Relaxed crystal structures

Cs2TeOF4 (Cmcm), relaxed in r2SCAN:
{"group": "Cmcm", "cell": {"a": 6.687, "b": 14.462, "c": 7.244}, "sites": [["Cs", "4c", 0, 0.0595, 0.25], ["Cs", "4c", 0, 0.7409, 0.25], ["Te", "4c", 0, 0.3927, 0.25], ["O", "4c", 0, 0.2684, 0.25], ["F", "16h", 0.2245, 0.3902, 0.0508]]}

CsSbTeO6 (P312), relaxed in r2SCAN:
{"group": "P312", "cell": {"a": 5.261, "c": 6.843}, "sites": [["Cs", "1a", 0, 0, 0], ["Sb", "1d", "1/3", "2/3", 0.5], ["Te", "1f", "2/3", "1/3", 0.5], ["O", "6l", 0.3901, 0.0083, 0.3385]]}

Cs2TiTeO6 (Fm-3m), relaxed in r2SCAN:
{"group": "Fm-3m", "cell": {"a": 8.154}, "sites": [["Cs", "8c", 0.25, 0.25, 0.25], ["Te", "4a", 0, 0, 0], ["Ti", "4b", 0.5, 0.5, 0.5], ["O", "24e", 0.2455, 0, 0]]}
